Relaxed structures: I41md TaAs(001) on Pnma GeSe(100)

9 cells of TaAs(001) on 6 of GeSe(100), with [2-10] along [010]; the film is strained by +1.6% and −3.9% in the plane and +1.2% along its normal. The learned potential PET-MAD placed the film on the substrate, for up to three pairs of terminations. DFT then relaxed up to 6 Å on each side of the interface, with the rest of the substrate held and the rest of the film rigid, and the same atoms of each slab alone.

The interface (36 As, 60 Ge, 60 Se and 36 Ta atoms), relaxed in r2SCAN+rVV10:
192
Lattice="-7.5709 0 0 -3.7854 -13.7133 0 0 0 50.4" pbc="T T F"
Ge -8.523 -10.894 7.022
Ge -4.737 -10.894 7.022
Ge -8.523 -6.323 7.022
Ge -4.737 -6.323 7.022
Ge -4.738 -1.752 7.022
Ge -0.952 -1.752 7.022
Se -6.628 -9.177 7.234
Se -2.842 -9.177 7.234
Se -6.628 -4.606 7.234
Se -2.842 -4.606 7.234
Se -6.628 -0.035 7.234
Se -2.842 -0.035 7.234
Se -8.519 -11.452 9.495
Se -4.734 -11.452 9.495
Se -8.519 -6.88 9.495
Se -4.734 -6.88 9.495
Se -4.734 -2.309 9.495
Se -0.948 -2.309 9.495
Ge -10.412 -13.161 9.711
Ge -6.627 -13.161 9.711
Ge -6.627 -8.59 9.711
Ge -2.841 -8.59 9.711
Ge -6.627 -4.019 9.711
Ge -2.841 -4.019 9.711
Ge -8.517 -9.674 12.539
Ge -4.732 -9.674 12.539
Ge -8.517 -5.103 12.539
Ge -4.732 -5.103 12.539
Ge -4.732 -0.531 12.539
Ge -0.946 -0.531 12.539
Se -10.41 -11.376 12.806
Se -6.625 -11.376 12.806
Se -6.625 -6.805 12.806
Se -2.839 -6.805 12.806
Se -6.624 -2.234 12.806
Se -2.839 -2.234 12.806
Se -8.517 -13.662 15.035
Se -4.732 -13.662 15.035
Se -8.517 -9.091 15.035
Se -4.732 -9.091 15.035
Se -8.517 -4.519 15.035
Se -4.732 -4.519 15.035
Ge -10.41 -11.959 15.303
Ge -6.625 -11.959 15.303
Ge -6.625 -7.388 15.303
Ge -2.839 -7.388 15.303
Ge -6.624 -2.817 15.303
Ge -2.839 -2.817 15.303
Ge -8.517 -10.896 17.991
Ge -4.732 -10.896 17.991
Ge -8.517 -6.325 17.991
Ge -4.732 -6.325 17.991
Ge -4.732 -1.754 17.991
Ge -0.946 -1.754 17.991
Se -6.625 -9.194 18.259
Se -2.839 -9.194 18.259
Se -6.625 -4.623 18.259
Se -2.839 -4.623 18.259
Se -6.625 -0.052 18.259
Se -2.839 -0.052 18.259
Se -8.517 -11.479 20.487
Se -4.732 -11.479 20.487
Se -8.517 -6.908 20.487
Se -4.732 -6.908 20.487
Se -4.732 -2.337 20.487
Se -0.946 -2.337 20.487
Ge -10.41 -13.182 20.755
Ge -6.625 -13.182 20.755
Ge -6.624 -8.611 20.755
Ge -2.839 -8.611 20.755
Ge -6.624 -4.04 20.755
Ge -2.839 -4.04 20.755
Ge -8.517 -9.674 23.443
Ge -4.732 -9.674 23.443
Ge -8.517 -5.103 23.443
Ge -4.732 -5.103 23.443
Ge -4.732 -0.531 23.443
Ge -0.946 -0.531 23.443
Se -10.41 -11.376 23.711
Se -6.625 -11.376 23.711
Se -6.625 -6.805 23.711
Se -2.839 -6.805 23.711
Se -6.624 -2.234 23.711
Se -2.839 -2.234 23.711
Se -8.517 -13.662 25.939
Se -4.732 -13.662 25.939
Se -8.517 -9.091 25.939
Se -4.732 -9.091 25.939
Se -8.517 -4.519 25.939
Se -4.732 -4.519 25.939
Ge -10.41 -11.959 26.207
Ge -6.625 -11.959 26.207
Ge -6.625 -7.388 26.207
Ge -2.839 -7.388 26.207
Ge -6.624 -2.817 26.207
Ge -2.839 -2.817 26.207
Ge -8.63 -6.024 28.324
Ge -0.878 -1.533 28.326
Ge -4.77 -1.6 28.361
Ge -8.364 -10.805 28.898
Ge -4.672 -10.836 28.928
Ge -4.777 -5.999 28.853
Se -10.345 -13.666 29.015
Se -6.817 -4.44 29.133
Se -2.823 -4.373 29.135
Se -6.493 -9.056 29.239
Se -2.836 -0.178 29.241
Se -2.722 -9.269 29.41
Se -8.801 -6.803 31.276
Se -8.089 -11.723 31.435
Se -4.859 -6.463 31.397
Se -4.732 -11.391 31.468
Se -5.03 -3.08 31.48
Se -7.998 -1.791 31.537
Ge -10.227 -12.883 31.556
Ge -6.078 -8.582 31.616
Ge -7.582 -4.71 31.553
Ge -2.878 -4.244 31.728
Ge -2.608 -0.759 31.723
Ge -10.022 -9.072 32.03
Ta -2.987 -6.494 33.265
Ta -6.288 -12.493 33.435
Ta -4.539 -9.61 33.45
Ta -5.832 -4.921 33.411
Ta -7.8 -7.99 33.47
Ta -1.231 -3.339 33.542
Ta -4.176 -1.916 33.57
Ta -9.212 -10.981 33.705
Ta -7.14 -0.424 33.671
As -5.312 -7.261 34.416
As -8.597 -13.353 34.52
As -6.921 -10.228 34.491
As -8.187 -5.667 34.46
As -3.528 -4.207 34.521
As -3.973 -11.84 34.579
As -6.468 -2.689 34.555
As -1.917 -1.067 34.567
As -9.961 -8.724 34.663
Ta -7.782 -11.786 36.435
Ta -6.082 -8.737 36.413
Ta -4.425 -5.729 36.406
Ta -7.376 -4.2 36.431
Ta -2.746 -2.655 36.443
Ta -4.838 -13.314 36.487
Ta -3.165 -10.291 36.508
Ta -9.031 -7.184 36.466
Ta -5.665 -1.143 36.457
As -10.08 -12.571 37.477
As -5.488 -11.028 37.469
As -8.399 -9.491 37.461
As -3.787 -7.978 37.47
As -6.719 -6.467 37.455
As -2.112 -4.932 37.465
As -5.051 -3.444 37.459
As -7.991 -1.903 37.464
As -3.367 -0.368 37.471
Ta -8.622 -13.322 39.455
Ta -3.996 -11.798 39.455
Ta -6.94 -10.274 39.455
Ta -9.884 -8.751 39.455
Ta -5.258 -7.227 39.455
Ta -8.202 -5.703 39.455
Ta -3.575 -4.179 39.455
Ta -6.519 -2.656 39.455
Ta -1.893 -1.132 39.455
As -6.31 -12.56 40.441
As -9.254 -11.036 40.441
As -4.627 -9.513 40.441
As -7.572 -7.989 40.441
As -2.945 -6.465 40.441
As -5.889 -4.942 40.441
As -1.262 -3.418 40.441
As -4.207 -1.894 40.441
As -7.151 -0.37 40.441
Ta -10.096 -12.559 42.429
Ta -5.47 -11.035 42.429
Ta -8.414 -9.512 42.429
Ta -3.787 -7.988 42.429
Ta -6.731 -6.464 42.429
Ta -2.105 -4.941 42.429
Ta -5.049 -3.417 42.429
Ta -7.993 -1.893 42.429
Ta -3.366 -0.37 42.429
As -4.841 -13.322 43.422
As -7.785 -11.798 43.422
As -3.159 -10.275 43.422
As -6.103 -8.751 43.422
As -9.047 -7.227 43.422
As -4.42 -5.704 43.422
As -7.365 -4.18 43.422
As -2.738 -2.656 43.422
As -5.682 -1.132 43.422

The strained slab of I41md TaAs(001) alone (36 As and 36 Ta atoms), relaxed in r2SCAN+rVV10:
72
Lattice="-7.5709 0 0 -3.7854 -13.7133 0 0 0 23.04" pbc="T T F"
Ta -6.318 -12.585 6.595
Ta -9.262 -11.062 6.595
Ta -4.636 -9.538 6.595
Ta -7.58 -8.014 6.595
Ta -2.954 -6.491 6.595
Ta -5.898 -4.967 6.595
Ta -1.271 -3.443 6.595
Ta -4.215 -1.92 6.595
Ta -7.16 -0.396 6.595
As -8.632 -13.347 7.388
As -4.005 -11.824 7.388
As -6.949 -10.3 7.388
As -9.893 -8.776 7.388
As -5.267 -7.253 7.388
As -8.211 -5.729 7.388
As -3.584 -4.205 7.388
As -6.529 -2.681 7.388
As -1.902 -1.158 7.388
Ta -4.846 -13.347 9.351
Ta -7.791 -11.823 9.351
Ta -3.164 -10.3 9.351
Ta -6.108 -8.776 9.351
Ta -9.053 -7.252 9.351
Ta -4.426 -5.729 9.351
Ta -7.37 -4.205 9.351
Ta -2.744 -2.681 9.351
Ta -5.688 -1.158 9.351
As -10.104 -12.585 10.362
As -5.478 -11.062 10.362
As -8.422 -9.538 10.362
As -3.795 -8.014 10.362
As -6.739 -6.49 10.362
As -2.113 -4.967 10.362
As -5.057 -3.443 10.362
As -8.001 -1.919 10.362
As -3.374 -0.396 10.362
Ta -8.632 -13.347 12.342
Ta -4.006 -11.824 12.342
Ta -6.95 -10.3 12.342
Ta -9.894 -8.776 12.342
Ta -5.268 -7.253 12.342
Ta -8.212 -5.729 12.342
Ta -3.585 -4.205 12.342
Ta -6.529 -2.682 12.342
Ta -1.903 -1.158 12.342
As -6.32 -12.586 13.328
As -9.264 -11.062 13.328
As -4.637 -9.538 13.328
As -7.582 -8.015 13.328
As -2.955 -6.491 13.328
As -5.899 -4.967 13.328
As -1.272 -3.444 13.328
As -4.217 -1.92 13.328
As -7.161 -0.396 13.328
Ta -10.106 -12.585 15.316
Ta -5.479 -11.061 15.316
Ta -8.424 -9.537 15.316
Ta -3.797 -8.014 15.316
Ta -6.741 -6.49 15.316
Ta -2.115 -4.966 15.316
Ta -5.059 -3.443 15.316
Ta -8.003 -1.919 15.316
Ta -3.377 -0.395 15.316
As -4.851 -13.348 16.309
As -7.795 -11.824 16.309
As -3.168 -10.3 16.309
As -6.113 -8.777 16.309
As -9.057 -7.253 16.309
As -4.43 -5.729 16.309
As -7.375 -4.205 16.309
As -2.748 -2.682 16.309
As -5.692 -1.158 16.309
